Relaxed point defects in SrY3Si4 (P21/m)

Each is one defect in a periodic cell, named by the atoms that it adds and removes. Nearby atoms may have rearranged, and its site needn't be the most stable one. Unless it was free, the lattice is the bulk crystal's, which may come from another functional.

One Sr vacancy (Si32Sr7Y24), relaxed in r2SCAN:
63
Lattice="2.1917 7.7501 -5.3419 4.3835 0 -10.6838 -6.7741 0 -26.7981" pbc="T T T"
Si 0.046 6.774 -36.594
Sr -2.39 4.783 -35.968
Y 0.041 6.775 -33.582
Si -2.125 0.969 -32.754
Si -2.131 4.853 -32.773
Si -2.146 2.914 -31.252
Si -2.136 6.799 -31.282
Si 2.152 6.778 -31.296
Sr -4.565 0.969 -30.607
Sr -4.582 4.904 -30.626
Y 0.028 4.855 -30.577
Y -2.185 6.8 -28.257
Y 2.106 6.779 -28.252
Y -2.151 2.913 -28.24
Si -0.028 0.969 -27.56
Si -0.05 4.855 -27.56
Si -4.279 0.969 -27.427
Si -4.323 4.834 -27.431
Si -0.04 2.91 -25.954
Si -0.058 6.783 -25.959
Si -4.327 2.888 -25.94
Y 2.075 4.847 -25.26
Y -2.132 0.969 -25.248
Y -2.164 4.832 -25.235
Y -4.377 2.888 -22.915
Y -0.086 2.909 -22.91
Y -0.087 6.779 -22.911
Y 4.168 6.789 -22.922
Si -2.246 0.969 -22.231
Si -2.242 4.833 -22.218
Si 2.043 4.851 -22.217
Si -2.25 2.904 -20.617
Si 2.023 2.91 -20.611
Si 2.039 6.782 -20.614
Y -4.359 0.969 -19.892
Y -0.119 0.969 -19.919
Y -0.116 4.841 -19.918
Y 4.163 4.836 -19.918
Y -2.279 2.909 -17.569
Y 1.977 2.899 -17.58
Y 1.948 6.772 -17.596
Si -0.144 0.969 -16.877
Si -0.149 4.837 -16.875
Si 4.153 4.835 -16.903
Si 4.15 2.909 -15.359
Si 4.072 6.779 -15.422
Si -0.153 2.906 -15.272
Si -0.168 6.778 -15.269
Y -2.303 0.969 -14.579
Y 1.977 0.969 -14.574
Y 1.972 4.851 -14.576
Y -0.243 2.916 -12.254
Sr 4.434 6.833 -12.262
Sr 4.367 2.831 -12.07
Si 1.876 0.969 -11.57
Si 1.961 4.853 -11.561
Si -2.355 0.969 -11.534
Si 1.88 2.909 -10.08
Si 1.959 6.779 -10.017
Y -0.261 0.969 -9.251
Sr 2.243 2.855 -6.92
Sr 2.176 6.857 -6.728
Si -0.215 0.969 -6.211

One Y vacancy (Si32Sr8Y23), relaxed in r2SCAN:
63
Lattice="2.1917 7.7501 -5.3419 4.3835 0 -10.6838 -6.7741 0 -26.7981" pbc="T T T"
Si 0.06 6.775 -36.618
Sr -2.367 0.969 -35.962
Sr -2.369 4.854 -35.967
Y 0.027 6.781 -33.592
Si -2.129 0.969 -32.799
Si -2.15 4.857 -32.803
Si -2.132 2.912 -31.276
Si -2.148 6.783 -31.277
Si 2.141 6.778 -31.295
Sr -4.529 0.969 -30.65
Sr -4.561 4.833 -30.625
Y 0.018 4.847 -30.589
Y -2.165 6.777 -28.251
Y -2.165 2.907 -28.25
Y 2.103 6.786 -28.246
Si -0.051 0.969 -27.561
Si -0.039 4.845 -27.556
Si -4.353 0.969 -27.469
Si -4.342 4.83 -27.461
Si -0.051 2.909 -25.953
Si -0.045 6.78 -25.952
Si -4.34 2.905 -25.935
Y 2.089 4.841 -25.253
Y -2.177 0.969 -25.249
Y -2.174 4.841 -25.247
Y -4.357 2.91 -22.909
Y -0.088 2.902 -22.904
Y -0.087 6.782 -22.909
Y 4.168 6.811 -22.856
Si -2.232 0.969 -22.216
Si -2.231 4.843 -22.214
Si 2.047 4.842 -22.217
Si -2.237 2.907 -20.61
Si 2.039 2.911 -20.605
Si 2.063 6.798 -20.635
Y -4.362 0.969 -19.905
Y -0.106 0.969 -19.901
Y -0.102 4.846 -19.911
Y 4.156 4.832 -19.932
Y -2.279 2.906 -17.567
Y 1.992 6.812 -17.603
Y 1.977 2.876 -17.514
Si -0.167 0.969 -16.865
Si -0.145 4.846 -16.875
Si 4.15 4.855 -16.909
Si 4.126 2.938 -15.425
Si -0.128 2.889 -15.293
Si -0.153 6.776 -15.263
Si 4.11 6.758 -15.35
Y -2.334 0.969 -14.573
Y 1.965 4.856 -14.59
Y -0.2 2.876 -12.261
Sr 4.323 2.853 -12.241
Sr 4.384 6.769 -12.2
Si 1.958 4.833 -11.568
Si -2.33 0.969 -11.533
Si 1.946 0.969 -11.401
Si 1.935 6.749 -10.083
Si 1.918 2.93 -10.008
Y -0.247 0.969 -9.202
Sr 2.192 2.919 -6.858
Sr 2.131 6.834 -6.899
Si -0.206 0.969 -6.205

One Si vacancy (Si31Sr8Y24), relaxed in r2SCAN:
63
Lattice="2.1917 7.7501 -5.3419 4.3835 0 -10.6838 -6.7741 0 -26.7981" pbc="T T T"
Si 0.079 6.719 -36.67
Sr -2.355 4.861 -35.977
Sr -2.38 0.969 -35.9
Y 0.034 6.779 -33.603
Si -2.13 4.9 -32.773
Si -2.112 2.969 -31.328
Si -2.156 6.825 -31.273
Si 2.137 6.788 -31.295
Sr -4.49 0.969 -30.673
Sr -4.547 4.827 -30.635
Y 0.005 4.864 -30.581
Y -2.158 2.908 -28.261
Y -2.164 6.72 -28.231
Y 2.097 6.788 -28.244
Si -0.044 0.969 -27.57
Si -0.036 4.838 -27.554
Si -4.337 0.969 -27.438
Si -4.322 4.787 -27.431
Si -0.055 2.9 -25.953
Si -4.347 2.863 -25.931
Si -0.058 6.783 -25.945
Y 2.077 4.846 -25.257
Y -2.177 0.969 -25.231
Y -2.187 4.823 -25.239
Y -0.095 2.9 -22.902
Y -4.356 2.968 -22.889
Y -0.09 6.782 -22.912
Y 4.176 6.783 -22.917
Si -2.288 0.969 -22.216
Si -2.228 4.85 -22.212
Si 2.042 4.844 -22.216
Si -2.25 2.905 -20.603
Si 2.036 2.906 -20.607
Si 2.032 6.783 -20.61
Y -4.427 0.969 -19.953
Y -0.115 0.969 -19.914
Y -0.115 4.841 -19.915
Y 4.158 4.85 -19.922
Y -2.282 2.905 -17.57
Y 1.984 2.905 -17.575
Y 1.973 6.781 -17.576
Si -0.147 0.969 -16.874
Si -0.15 4.843 -16.875
Si 4.141 4.851 -16.903
Si 4.145 2.903 -15.372
Si 4.141 6.781 -15.364
Si -0.16 2.905 -15.268
Si -0.156 6.782 -15.265
Y -2.305 0.969 -14.574
Y 1.972 0.969 -14.578
Y 1.966 4.837 -14.58
Y -0.218 2.907 -12.234
Sr 4.364 2.891 -12.2
Sr 4.354 6.723 -12.205
Si 1.95 4.837 -11.561
Si -2.346 0.969 -11.528
Si 1.946 0.969 -11.542
Si 1.95 2.906 -10.022
Si 1.954 6.785 -10.03
Y -0.213 0.969 -9.228
Sr 2.162 2.965 -6.863
Sr 2.172 6.797 -6.858
Si -0.204 0.969 -6.222
